Relaxed structures from a DFT study of interstitial H in amorphous In-W oxide (In:W = 14:1)

They can include metastable forms and reference structures, such as a clean host or a free molecule. Learned potentials proposed many of the starting structures, and made any amorphous part.

A periodic cell (HIn56O96W4, charge -1), relaxed in HSE06:
157
Lattice="12.7245 0 0 0 12.7245 0 0 0 12.7245" pbc="T T T"
In 11.566 1.805 0.068
O 4.446 6.565 0.137
O 7.891 0.159 0.236
O 0.888 2.716 0.183
In 2.051 0.896 0.419
O 4.124 3.829 0.365
O 11.018 3.751 0.384
In 5.674 12.715 0.437
In 2.095 6.355 0.536
In 8.877 4.298 0.617
O 6.844 4.988 0.57
O 12.696 5.803 0.682
W 6.287 6.923 0.792
O 1.185 10.421 0.778
O 3.695 12.4 0.89
In 12.214 11.744 1.09
O 11.28 8.329 1.157
O 5.739 8.568 1.389
O 11.049 0.708 1.76
O 8.618 2.538 1.796
In 0.246 3.995 1.769
O 8.38 10.349 1.779
O 7.69 7.045 1.912
In 10.892 6.434 1.958
In 0.337 8.997 2.017
O 1.215 0.013 2.135
W 3.919 3.693 2.138
O 2.222 4.891 2.07
In 8.352 0.501 2.23
O 2.713 2.361 2.204
O 1.639 7.519 2.218
O 5.144 5.641 2.412
O 6.279 12.278 2.41
O 5.271 2.626 2.592
In 2.94 11.391 2.57
O 9.385 5.046 2.656
In 6.455 10.064 2.732
O 11.799 10.508 2.833
O 12.228 5.376 3.329
In 9.741 9.965 3.344
O 4.488 10.207 3.403
O 12.68 2.656 3.455
O 10.048 7.743 3.557
In 8.445 3.305 3.697
In 11.171 0.977 3.823
In 1.605 1.349 3.779
In 8.286 6.526 3.798
O 1.788 10.072 3.819
O 9.527 12.276 3.781
O 3.785 4.445 3.921
In 1.395 6.273 3.876
In 5.447 0.887 3.978
O 7.509 1.386 4.022
O 3.414 0.239 4.053
W 4.867 6.212 4.164
O 3.425 7.25 4.256
O 6.214 7.354 4.271
O 7.796 10.048 4.413
O 0.134 0.084 4.744
O 10.245 2.698 4.758
O 7.538 4.794 4.786
In 0.068 10.631 4.773
O 0.256 7.708 5.025
In 12.025 4.093 5.058
In 3.529 9.497 5.067
O 10.83 9.793 5.263
In 8.04 12.25 5.355
O 1.345 4.847 5.525
In 10.846 7.501 5.485
O 4.826 2.119 5.696
O 5.981 12.296 5.684
O 1.994 2.084 5.753
In 3.422 3.725 5.783
O 4.962 5.451 5.798
O 8.513 7.229 5.83
O 10.918 5.457 6.237
In 7.592 9.04 6.326
O 10.799 0.247 6.396
In 3.346 0.596 6.359
O 3.26 11.205 6.395
O 5.504 9.322 6.476
O 8.101 1.153 6.672
In 9.892 2.085 6.736
In 7.261 5.62 6.702
O 2.781 8.434 6.716
In 0.094 0.612 6.892
O 0.154 10.917 6.871
O 12.187 2.745 6.974
In 0.907 7.491 6.979
O 8.542 10.885 6.977
In 10.658 10.974 6.977
In 6.302 1.843 7.235
In 5.25 11.262 7.363
O 11.448 7.832 7.466
In 1.107 3.887 7.741
O 6.437 3.902 7.693
O 3.182 4.034 7.784
O 1.849 0.264 7.915
O 4.745 0.638 8.033
O 5.912 6.672 7.97
In 4.478 8.204 8.022
In 1.968 10.585 8.069
O 0.665 5.84 8.236
In 10.657 5.952 8.362
O 8.021 8.589 8.387
O 9.591 2.896 8.537
O 8.551 5.666 8.475
In 4.779 4.972 8.807
O 1.067 8.613 8.832
O 3.961 10.149 8.791
O 10.62 10.593 9.004
O 11.992 0.529 9.104
O 6.387 10.99 9.153
In 11.722 8.826 9.307
In 8.436 10.376 9.289
O 6.884 1.863 9.433
In 7.887 3.841 9.359
O 3.548 6.755 9.394
In 11.384 2.537 9.53
O 0.891 2.779 9.6
In 7.294 7.161 9.698
O 11.302 4.56 9.844
In 1.251 0.529 9.954
In 4.828 1.428 10.045
In 1.467 6.697 9.988
O 10.457 7.304 10.037
O 1.365 11.192 9.991
O 5.613 8.614 10.072
O 6.388 5.231 10.244
O 4.334 3.469 10.309
W 5.127 10.579 10.547
O 8.784 12.091 10.457
O 4.379 12.167 10.506
In 10.95 12.091 10.591
H 12.564 6.752 10.842
In 8.123 1.262 11.124
O 10.395 1.486 11.118
O 2.77 1.351 11.179
In 2.305 3.356 11.16
In 4.141 7.707 11.23
O 8.812 9.356 11.219
O 12.107 9.372 11.245
O 2.003 5.269 11.439
O 8.131 3.358 11.462
In 1.423 9.844 11.525
O 3.728 9.813 11.469
In 11.579 5.367 11.696
O 2.068 7.86 11.735
In 5.922 3.838 11.849
O 5.849 1.627 11.922
O 0.195 0.235 12.042
O 6.984 7.328 11.956
In 10.399 8.259 11.975
O 6.247 10.906 11.961
In 8.56 10.931 12.498
O 10.632 11.385 12.513
O 9.925 6.2 12.714

A periodic cell (HIn56O96W4, charge -1), relaxed in r2SCAN:
157
Lattice="12.7245 0 0 0 12.7245 0 0 0 12.7245" pbc="T T T"
In 11.537 1.745 0.127
O 4.287 6.527 0.087
O 7.897 0.079 0.216
O 0.87 2.663 0.196
O 4.003 3.813 0.296
In 2.041 0.837 0.417
O 11.015 3.721 0.376
In 2.049 6.331 0.43
In 5.709 12.686 0.446
In 8.867 4.344 0.566
O 6.813 4.979 0.565
O 12.659 5.816 0.622
O 1.219 10.445 0.8
W 6.181 6.904 0.859
O 3.719 12.375 0.898
O 11.434 8.376 1.157
In 12.184 11.725 1.193
O 5.586 8.513 1.492
O 8.586 2.553 1.722
In 0.206 3.997 1.73
O 8.35 10.221 1.746
O 10.987 0.702 1.863
In 10.911 6.475 1.917
O 7.656 7.065 1.883
O 2.196 4.886 2.032
W 3.901 3.668 2.105
O 1.751 7.544 2.111
In 0.451 9.041 2.13
O 1.204 0.008 2.162
In 8.427 0.501 2.185
O 2.703 2.337 2.209
O 5.126 5.654 2.349
O 6.318 12.266 2.427
O 5.294 2.601 2.481
O 9.398 5.071 2.629
In 2.953 11.402 2.594
In 6.467 10.031 2.748
O 11.819 10.49 2.924
O 12.274 5.412 3.281
In 9.735 9.951 3.346
O 4.521 10.265 3.43
O 12.676 2.674 3.467
In 8.417 3.333 3.631
O 10.08 7.754 3.554
In 1.461 6.3 3.732
In 1.581 1.354 3.799
In 8.305 6.55 3.776
O 1.811 10.03 3.801
O 9.5 12.205 3.79
O 3.834 4.418 3.883
In 5.462 0.911 3.95
In 11.118 0.936 3.986
O 7.542 1.395 4
O 3.412 0.265 4.072
W 4.924 6.201 4.141
O 3.49 7.261 4.164
O 6.239 7.392 4.262
O 7.815 9.962 4.412
O 7.288 4.817 4.579
O 10.212 2.764 4.734
O 0.17 0.038 4.779
In 0.103 10.515 4.863
In 12.063 4.095 4.991
O 0.288 7.856 5.018
In 3.612 9.452 5.059
O 10.797 9.784 5.328
In 8.037 12.334 5.365
O 1.483 5.157 5.533
In 10.884 7.559 5.538
O 1.979 2.2 5.731
O 4.828 2.154 5.683
O 5.973 12.338 5.674
In 3.43 3.798 5.803
O 4.887 5.511 5.829
O 8.522 7.093 5.853
O 11.115 5.519 6.115
O 10.741 0.388 6.307
In 3.343 0.634 6.338
In 7.633 8.975 6.308
O 5.539 9.327 6.434
O 3.247 11.186 6.368
In 7.26 5.431 6.623
O 8.122 1.232 6.7
O 2.918 8.307 6.665
In 9.819 2.369 6.799
In 1.19 7.11 6.764
In 0.057 0.585 6.91
O 0.124 10.946 6.927
In 10.59 11.106 6.935
O 12.16 2.774 6.962
O 8.479 10.939 6.958
In 6.299 1.874 7.254
In 5.266 11.263 7.34
O 8.961 4.223 7.478
O 11.007 7.698 7.641
O 6.265 3.914 7.753
O 3.124 4.019 7.817
O 1.872 0.361 7.866
In 1.082 3.759 7.867
O 4.756 0.632 8.045
O 6.061 6.614 7.989
In 4.61 8.148 7.991
In 2.004 10.472 8
O 0.576 5.742 8.22
In 10.532 5.705 8.21
O 7.976 8.609 8.36
O 1.055 8.524 8.558
H 9.799 2.067 8.672
In 4.729 4.984 8.838
O 4.002 10.113 8.764
O 10.589 10.563 8.911
O 12.049 0.345 9.127
In 11.794 8.856 9.133
In 8.447 10.39 9.215
O 6.39 11.026 9.161
O 3.485 6.745 9.335
O 6.972 1.916 9.432
In 7.873 4.027 9.416
O 8.875 5.922 9.519
In 11.385 2.318 9.576
O 0.852 2.66 9.679
O 11.226 4.361 9.763
In 1.323 0.475 9.926
In 1.29 6.763 9.902
In 7.333 7.247 9.855
O 1.539 11.155 9.926
In 4.843 1.424 10.044
O 5.606 8.591 10.031
O 4.259 3.44 10.317
O 6.265 5.233 10.313
O 11.842 7.107 10.5
W 5.13 10.559 10.531
O 8.834 11.967 10.523
O 4.385 12.157 10.554
In 11.08 11.837 10.696
O 12.091 9.775 11.026
In 8.167 1.218 11.123
O 8.958 9.156 11.12
O 2.777 1.32 11.212
O 10.402 1.332 11.183
In 2.289 3.35 11.22
In 4.094 7.673 11.164
O 1.582 5.224 11.316
O 8.173 3.342 11.45
O 3.727 9.769 11.478
In 1.47 9.917 11.547
In 11.563 5.266 11.615
O 1.935 7.86 11.607
O 5.865 1.609 11.915
In 5.89 3.807 11.862
O 6.808 7.389 12.007
In 10.678 8.315 11.964
O 6.284 10.804 11.952
O 0.164 0.132 12.079
In 8.531 10.779 12.453
O 9.959 6.244 12.668
O 10.58 11.26 12.678

A periodic cell (HIn56O96W4, charge -1), relaxed in HSE06:
157
Lattice="12.7245 0 0 0 12.7245 0 0 0 12.7245" pbc="T T T"
In 11.541 1.745 0.12
O 4.306 6.577 0.096
O 7.893 0.082 0.221
O 0.869 2.655 0.196
O 4.035 3.816 0.317
In 2.032 0.816 0.409
O 10.99 3.708 0.36
In 2.041 6.337 0.423
In 5.7 12.671 0.432
In 8.846 4.328 0.595
O 6.805 4.975 0.564
O 12.657 5.776 0.563
O 1.174 10.437 0.753
W 6.192 6.91 0.853
O 3.717 12.371 0.899
O 11.447 8.345 1.164
In 12.19 11.73 1.18
O 5.64 8.529 1.481
In 0.212 3.999 1.71
O 8.598 2.534 1.758
O 8.365 10.263 1.764
O 11.041 0.704 1.854
In 10.907 6.459 1.915
O 7.639 7.03 1.908
O 2.194 4.892 2.011
W 3.891 3.676 2.11
O 1.71 7.534 2.105
In 0.455 9.058 2.11
In 8.368 0.493 2.206
O 2.701 2.351 2.2
O 1.235 12.716 2.166
O 5.113 5.671 2.351
O 6.297 12.275 2.42
O 5.265 2.625 2.53
O 9.401 5.065 2.629
In 2.991 11.431 2.622
In 6.479 10.035 2.759
O 11.816 10.489 2.909
O 12.276 5.407 3.254
In 9.736 9.947 3.366
O 4.528 10.254 3.44
O 12.683 2.693 3.453
O 10.08 7.744 3.575
In 8.442 3.321 3.652
In 1.441 6.304 3.727
In 1.584 1.363 3.78
In 8.31 6.537 3.792
O 1.813 10.059 3.805
O 9.489 12.232 3.795
O 3.803 4.448 3.875
In 5.462 0.913 3.98
In 11.116 0.957 3.952
O 7.526 1.396 4.013
O 3.423 0.272 4.082
W 4.891 6.22 4.127
O 3.469 7.283 4.182
O 6.22 7.369 4.254
O 7.825 9.92 4.405
O 7.351 4.794 4.606
O 10.227 2.745 4.744
O 0.146 0.077 4.766
In 0.105 10.585 4.835
In 12.091 4.1 4.987
O 0.299 7.807 5.04
In 3.607 9.483 5.075
O 10.839 9.789 5.324
In 8.053 12.359 5.394
O 1.48 5.163 5.513
In 10.914 7.549 5.538
O 4.838 2.148 5.705
O 2.016 2.217 5.668
O 5.995 12.32 5.679
In 3.445 3.796 5.786
O 4.907 5.501 5.795
O 8.482 7.09 5.865
O 11.103 5.503 6.099
O 10.74 0.373 6.338
In 7.629 8.976 6.32
In 3.333 0.661 6.356
O 5.536 9.333 6.445
O 3.24 11.216 6.403
In 7.237 5.423 6.622
O 8.12 1.258 6.704
O 2.9 8.359 6.689
In 9.831 2.365 6.801
In 1.222 7.08 6.763
In 0.042 0.589 6.908
O 12.192 2.783 6.942
O 8.5 10.927 6.942
O 0.16 10.978 6.902
In 10.605 11.092 6.933
In 6.302 1.886 7.27
In 5.261 11.271 7.345
O 8.944 4.2 7.484
O 10.97 7.662 7.645
O 6.254 3.917 7.766
O 3.129 4.023 7.792
O 1.848 0.527 7.86
In 1.098 3.734 7.886
O 4.769 0.638 8.048
O 6.04 6.604 7.991
In 4.62 8.151 7.997
In 2.006 10.381 7.985
O 0.638 5.724 8.222
In 10.472 5.676 8.178
O 7.955 8.617 8.38
O 1.016 8.493 8.554
H 9.828 2.063 8.662
O 4.012 10.098 8.762
In 4.709 4.974 8.853
O 10.588 10.536 8.895
In 11.762 8.811 9.134
O 12.048 0.345 9.155
In 8.45 10.385 9.227
O 6.387 11.002 9.154
O 3.491 6.759 9.324
O 6.982 1.918 9.445
In 7.848 4.019 9.424
O 8.837 5.908 9.504
In 11.387 2.324 9.592
O 0.83 2.68 9.705
O 11.208 4.372 9.749
In 7.3 7.225 9.84
In 1.321 0.468 9.908
In 1.281 6.742 9.916
O 1.553 11.15 9.877
In 4.851 1.418 10.048
O 5.602 8.58 10.057
O 4.251 3.413 10.318
O 6.241 5.214 10.316
O 11.84 7.105 10.528
W 5.129 10.552 10.525
O 8.84 11.973 10.516
O 4.403 12.15 10.536
In 11.072 11.827 10.68
O 12.089 9.772 10.996
In 8.174 1.219 11.13
O 2.756 1.304 11.206
O 10.401 1.345 11.183
In 2.282 3.331 11.228
In 4.067 7.675 11.157
O 8.996 9.192 11.152
O 1.744 5.247 11.311
O 8.159 3.337 11.462
O 3.722 9.775 11.454
In 1.456 9.924 11.509
In 11.469 5.268 11.61
O 1.924 7.873 11.594
O 5.858 1.598 11.918
In 5.89 3.797 11.868
O 6.277 10.811 11.936
O 6.848 7.369 12.018
In 10.697 8.335 11.982
O 0.171 0.137 12.085
In 8.55 10.798 12.468
O 9.937 6.246 12.69
O 10.596 11.271 12.658

A periodic cell (HIn56O96W4, charge -1), relaxed in r2SCAN:
157
Lattice="12.7245 0 0 0 12.7245 0 0 0 12.7245" pbc="T T T"
O 4.287 6.561 0.095
O 8.013 0.208 0.177
In 10.294 1.707 0.241
O 1.038 2.702 0.18
O 4.024 3.825 0.251
In 2.176 0.763 0.378
O 11.048 3.701 0.385
In 2.023 6.34 0.417
In 5.779 12.712 0.421
O 6.772 4.963 0.544
In 8.814 4.464 0.578
O 12.642 5.811 0.605
W 6.158 6.905 0.836
O 1.277 10.461 0.818
O 3.807 12.306 0.888
O 11.391 8.404 1.149
In 12.275 11.898 1.151
O 5.65 8.555 1.448
O 8.788 2.456 1.676
In 0.097 3.957 1.721
O 8.422 10.523 1.778
In 10.924 6.486 1.924
O 7.64 7.029 1.871
O 10.936 0.67 1.954
O 2.156 4.854 1.986
O 1.27 0.023 2.145
O 2.728 2.317 2.15
W 3.908 3.67 2.071
O 1.702 7.562 2.077
In 0.422 9.087 2.102
In 8.372 0.304 2.28
O 5.086 5.632 2.337
O 5.304 2.6 2.434
O 6.301 12.265 2.42
O 9.379 5.056 2.606
In 2.995 11.373 2.585
In 6.497 10.03 2.748
O 11.835 10.565 2.877
O 12.237 5.392 3.274
In 9.783 9.958 3.364
O 4.55 10.232 3.434
O 12.667 2.675 3.454
O 10.097 7.738 3.537
In 8.519 3.301 3.646
In 1.422 6.294 3.674
In 1.58 1.353 3.755
In 8.286 6.567 3.772
O 1.827 10.039 3.799
O 3.806 4.353 3.871
O 9.495 12.181 3.946
In 5.448 0.947 3.96
In 11.083 0.966 4.045
O 7.544 1.42 3.953
O 3.423 0.249 4.053
O 3.458 7.236 4.135
W 4.865 6.139 4.152
O 6.203 7.298 4.291
O 7.857 9.73 4.326
O 7.323 4.782 4.547
O 0.132 0.069 4.789
O 10.231 2.76 4.84
In 0.125 10.58 4.835
In 12.101 4.068 5.036
O 0.313 7.843 4.986
In 3.61 9.429 5.045
O 10.853 9.778 5.306
O 1.488 5.163 5.469
In 10.918 7.551 5.521
In 8.091 12.469 5.495
O 1.911 2.149 5.678
O 4.745 2.174 5.675
O 6.025 12.365 5.666
In 3.265 3.805 5.83
O 4.78 5.468 5.844
O 8.553 7.084 5.838
O 11.239 5.555 6.135
In 3.279 0.629 6.328
In 7.656 8.958 6.306
O 10.72 0.406 6.44
O 5.567 9.345 6.419
O 3.231 11.181 6.36
In 7.322 5.41 6.577
O 8.098 1.407 6.69
In 1.224 7.066 6.708
O 2.947 8.284 6.652
In 0.044 0.663 6.932
O 8.514 10.926 6.939
O 0.147 10.98 6.917
In 10.636 11.082 6.922
O 12.154 2.806 6.997
In 9.866 2.386 7.052
In 6.214 1.902 7.223
In 5.263 11.273 7.317
O 9.041 4.344 7.419
O 10.973 7.725 7.628
O 6.321 3.932 7.697
O 1.826 0.453 7.912
O 3.001 4.01 7.872
O 6.1 6.617 7.934
O 4.688 0.587 7.987
In 4.647 8.144 7.969
In 2.019 10.432 7.979
In 0.917 3.762 8.176
In 10.605 5.715 8.218
O 0.573 5.795 8.224
O 8.008 8.6 8.374
O 1.081 8.508 8.521
O 4.035 10.086 8.748
In 4.774 4.958 8.76
O 10.63 10.509 8.893
In 11.834 8.81 9.12
O 6.437 11.046 9.138
O 9.452 2.233 9.192
In 8.485 10.389 9.217
O 11.972 0.433 9.308
O 3.544 6.734 9.323
O 6.718 1.903 9.366
In 8.057 3.974 9.38
O 9.007 5.909 9.622
O 11.441 4.331 9.729
In 7.351 7.16 9.793
O 0.849 2.629 9.922
In 1.349 6.789 9.888
O 1.498 11.125 9.868
In 1.325 0.474 9.987
In 4.745 1.387 10.006
O 5.658 8.59 10.028
In 11.277 2.264 10.208
O 6.374 5.184 10.23
O 4.329 3.476 10.27
O 11.859 7.104 10.495
W 5.186 10.546 10.513
O 8.957 12.047 10.458
O 4.356 12.097 10.497
In 11.249 11.684 10.633
In 8.057 1.202 10.796
In 4.116 7.682 11.147
O 12.124 9.731 11.051
O 2.885 1.355 11.196
In 2.454 3.415 11.22
O 9.03 9.275 11.165
O 1.616 5.247 11.3
O 8.182 3.273 11.508
O 3.794 9.766 11.492
In 11.576 5.265 11.593
O 1.96 7.893 11.589
In 1.532 9.976 11.562
In 5.95 3.766 11.786
O 5.862 1.575 11.854
In 10.681 8.269 11.945
O 6.358 10.885 11.912
O 0.459 0.031 12.016
O 6.819 7.344 11.986
H 0.31 2.354 12.367
In 8.627 10.915 12.431
O 10.651 11.554 12.616
O 9.961 6.247 12.66

A periodic cell (HIn56O96W4, charge -1), relaxed in HSE06:
157
Lattice="12.7245 0 0 0 12.7245 0 0 0 12.7245" pbc="T T T"
O 4.304 6.611 0.1
O 7.991 0.188 0.185
O 1.039 2.695 0.177
In 10.317 1.735 0.254
O 4.044 3.828 0.264
In 2.19 0.748 0.37
O 11.025 3.726 0.415
In 2.015 6.355 0.422
In 5.773 12.685 0.406
O 6.765 4.96 0.532
In 8.795 4.47 0.598
O 12.642 5.795 0.574
W 6.168 6.915 0.829
O 1.221 10.449 0.766
O 3.81 12.297 0.896
In 12.295 11.902 1.123
O 11.397 8.38 1.159
O 5.702 8.565 1.448
O 8.807 2.429 1.701
In 0.107 3.967 1.707
O 8.428 10.525 1.794
O 11.021 0.694 1.921
In 10.921 6.475 1.928
O 7.629 6.988 1.885
O 2.156 4.865 1.974
O 1.306 0.007 2.148
O 2.727 2.335 2.144
W 3.901 3.682 2.069
O 1.661 7.557 2.085
In 0.419 9.103 2.082
In 8.326 0.315 2.283
O 5.076 5.649 2.331
O 6.283 12.265 2.416
O 5.277 2.624 2.47
O 9.38 5.045 2.607
In 3.032 11.407 2.624
In 6.502 10.037 2.766
O 11.834 10.566 2.867
O 12.239 5.391 3.26
O 12.681 2.697 3.445
In 9.783 9.962 3.377
O 4.551 10.221 3.45
O 10.095 7.731 3.556
In 1.586 1.365 3.738
In 8.535 3.291 3.66
In 1.405 6.299 3.684
In 8.29 6.553 3.782
O 1.827 10.071 3.808
O 3.792 4.387 3.858
O 9.49 12.222 3.927
In 5.451 0.954 3.989
In 11.089 0.99 3.99
O 7.526 1.428 3.953
O 3.434 0.263 4.069
W 4.844 6.163 4.132
O 3.447 7.259 4.147
O 6.195 7.286 4.266
O 7.863 9.741 4.334
O 7.381 4.768 4.569
O 0.111 0.108 4.775
O 10.242 2.737 4.837
In 0.122 10.639 4.81
In 12.107 4.067 5.031
O 0.321 7.796 5.018
In 3.594 9.452 5.061
O 10.883 9.787 5.302
O 1.499 5.164 5.465
In 10.938 7.542 5.523
In 8.097 12.465 5.498
O 1.95 2.172 5.631
O 4.763 2.167 5.695
O 6.039 12.346 5.668
In 3.299 3.809 5.804
O 4.809 5.471 5.806
O 8.517 7.088 5.843
O 11.225 5.54 6.121
In 7.649 8.963 6.314
In 3.269 0.659 6.357
O 5.56 9.344 6.429
O 3.218 11.209 6.393
O 10.72 0.394 6.484
In 7.318 5.4 6.58
O 8.091 1.402 6.683
In 1.237 7.032 6.724
O 2.921 8.325 6.675
In 0.029 0.664 6.914
O 8.531 10.918 6.925
O 0.173 11.014 6.894
In 10.646 11.073 6.922
O 12.17 2.811 6.981
In 9.86 2.365 7.054
In 6.222 1.904 7.244
In 5.252 11.277 7.319
O 9.036 4.316 7.413
O 10.968 7.681 7.63
O 6.326 3.93 7.708
O 3.042 4.002 7.838
O 1.791 0.632 7.916
O 6.082 6.606 7.935
O 4.694 0.591 7.991
In 4.65 8.14 7.972
In 2.02 10.349 7.969
In 0.983 3.706 8.133
O 0.624 5.742 8.234
In 10.578 5.677 8.198
O 7.99 8.605 8.385
O 1.043 8.472 8.526
O 4.041 10.07 8.744
In 4.777 4.948 8.775
O 10.619 10.483 8.877
In 11.801 8.772 9.124
O 6.429 11.017 9.126
O 9.453 2.234 9.191
In 8.478 10.384 9.222
O 3.544 6.736 9.312
O 11.954 0.433 9.359
O 6.72 1.891 9.381
In 8.056 3.964 9.384
O 8.969 5.903 9.579
O 11.372 4.347 9.769
In 7.323 7.143 9.776
O 1.523 11.135 9.824
O 0.833 2.662 9.923
In 1.333 6.759 9.901
In 1.302 0.479 9.982
In 4.748 1.384 10.017
O 5.648 8.572 10.045
In 11.269 2.278 10.215
O 6.368 5.164 10.232
O 4.323 3.461 10.275
O 11.852 7.108 10.524
W 5.182 10.534 10.504
O 8.943 12.045 10.456
O 4.385 12.09 10.489
In 11.206 11.668 10.62
In 8.063 1.204 10.806
O 12.12 9.737 11.016
In 4.084 7.682 11.134
O 2.874 1.348 11.181
In 2.446 3.402 11.22
O 9.066 9.305 11.188
O 1.732 5.269 11.315
O 8.175 3.266 11.516
O 3.781 9.769 11.461
In 1.514 9.983 11.519
In 11.507 5.275 11.61
O 1.946 7.904 11.574
In 5.95 3.755 11.787
O 5.852 1.567 11.867
O 6.348 10.868 11.895
O 0.495 0.035 12.018
O 6.852 7.335 11.998
In 10.696 8.289 11.965
H 0.321 2.321 12.374
In 8.639 10.92 12.452
O 10.664 11.537 12.607
O 9.941 6.259 12.682

A periodic cell (In56O96W4), relaxed in r2SCAN:
156
Lattice="12.7245 0 0 0 12.7245 0 0 0 12.7245" pbc="T T T"
O 4.29 6.59 0.07
O 1.17 2.702 0.193
O 8.12 0.363 0.291
In 2.115 0.857 0.347
O 4.03 3.787 0.286
In 10.073 1.528 0.387
In 1.979 6.33 0.386
In 5.747 0.075 0.453
In 8.679 4.524 0.515
O 6.665 4.971 0.496
O 12.555 5.408 0.622
W 6.151 6.92 0.784
O 1.321 10.475 0.921
O 3.766 12.438 0.903
O 11.416 8.236 1.109
In 12.281 11.97 1.195
O 5.672 8.584 1.394
O 8.852 2.708 1.607
In 0.519 3.795 1.821
O 7.63 6.991 1.83
O 8.491 10.607 1.78
In 11.013 6.338 1.937
O 2.31 4.992 2.017
O 1.548 7.519 2.02
O 1.242 0.108 2.14
O 10.806 0.626 2.115
W 4.045 3.73 2.108
In 0.356 9.088 2.1
O 5.085 5.633 2.33
In 8.387 0.073 2.41
O 2.747 2.518 2.412
O 5.373 2.552 2.397
O 6.281 12.216 2.403
In 2.939 11.368 2.513
O 9.406 5.098 2.599
In 6.465 9.994 2.754
O 11.786 10.572 2.826
O 12.348 5.311 3.276
In 9.783 9.918 3.414
O 4.507 10.23 3.373
O 12.671 2.62 3.512
O 10.144 7.727 3.533
In 8.54 3.324 3.621
In 1.454 6.327 3.694
In 1.602 1.324 3.817
In 8.309 6.596 3.751
O 1.802 10.049 3.789
In 5.457 0.921 3.937
O 7.604 1.395 3.894
O 3.946 4.394 3.94
O 3.427 0.212 4.047
O 3.452 7.302 4.08
O 9.517 12.094 4.109
In 11.061 0.955 4.168
W 4.863 6.205 4.152
O 6.233 7.337 4.222
O 7.846 9.682 4.298
O 7.337 4.803 4.521
O 0.135 0.043 4.811
In 0.124 10.567 4.843
O 10.216 2.787 4.862
In 12.102 4.079 5.033
O 0.326 7.863 4.972
In 3.601 9.482 5.023
O 10.871 9.774 5.319
O 1.515 5.164 5.478
In 10.938 7.564 5.526
O 4.749 2.172 5.617
O 6.033 12.356 5.641
In 8.09 12.485 5.581
O 1.914 2.135 5.749
In 3.287 3.819 5.818
O 8.551 7.101 5.843
O 4.779 5.622 5.865
O 11.23 5.571 6.13
In 3.301 0.617 6.313
In 7.665 8.964 6.334
O 5.592 9.376 6.424
O 3.255 11.186 6.351
O 10.736 0.439 6.487
In 7.278 5.452 6.545
O 2.962 8.337 6.636
O 8.08 1.457 6.705
In 1.259 7.134 6.696
In 0.084 0.698 6.928
O 0.131 10.983 6.919
In 10.663 11.089 6.94
O 12.155 2.819 6.997
O 8.541 10.923 6.973
In 9.854 2.432 7.059
In 6.186 1.983 7.179
In 5.272 11.291 7.328
O 8.99 4.367 7.426
O 6.244 4.006 7.634
O 10.975 7.781 7.638
O 3.041 4.023 7.844
O 1.848 0.332 7.903
O 6.102 6.686 7.945
O 4.704 0.617 7.952
In 4.636 8.19 7.968
In 2.017 10.489 7.977
In 0.943 3.861 8.1
In 10.529 5.785 8.174
O 0.681 5.882 8.197
O 8.04 8.63 8.417
O 1.072 8.564 8.522
In 4.736 5.003 8.768
O 4.034 10.118 8.758
O 10.651 10.552 8.938
O 6.452 11.092 9.15
O 9.467 2.256 9.229
In 11.841 8.835 9.171
In 8.499 10.428 9.243
O 11.986 0.489 9.348
O 6.651 2.032 9.301
O 3.552 6.803 9.343
In 8.026 4.021 9.377
O 11.543 4.446 9.513
O 8.992 5.943 9.64
O 0.896 2.655 9.794
In 7.309 7.176 9.769
In 1.368 6.865 9.883
O 1.376 11.099 9.851
In 1.357 0.472 9.968
In 4.678 1.442 9.951
In 11.416 2.41 9.991
O 5.659 8.669 10.081
O 6.341 5.206 10.204
O 4.239 3.526 10.295
O 4.329 12.128 10.425
O 11.853 7.106 10.526
W 5.195 10.607 10.529
O 8.899 12.121 10.475
In 11.382 11.688 10.64
In 7.959 1.246 10.686
O 2.873 1.349 11.131
In 4.081 7.778 11.168
O 12.068 9.744 11.18
In 2.336 3.408 11.277
O 1.541 5.295 11.273
O 9.083 9.379 11.251
O 8.066 3.276 11.471
In 11.641 5.136 11.49
O 3.787 9.859 11.528
O 1.938 7.956 11.621
In 1.516 10.081 11.628
In 5.87 3.767 11.731
O 5.883 1.534 11.767
In 10.627 8.165 11.944
O 6.365 11.034 11.928
O 11.008 2.95 11.978
O 6.872 7.35 11.958
O 0.545 12.536 11.991
In 8.648 11.055 12.418
O 10.02 6.039 12.613
O 10.63 12.091 12.553
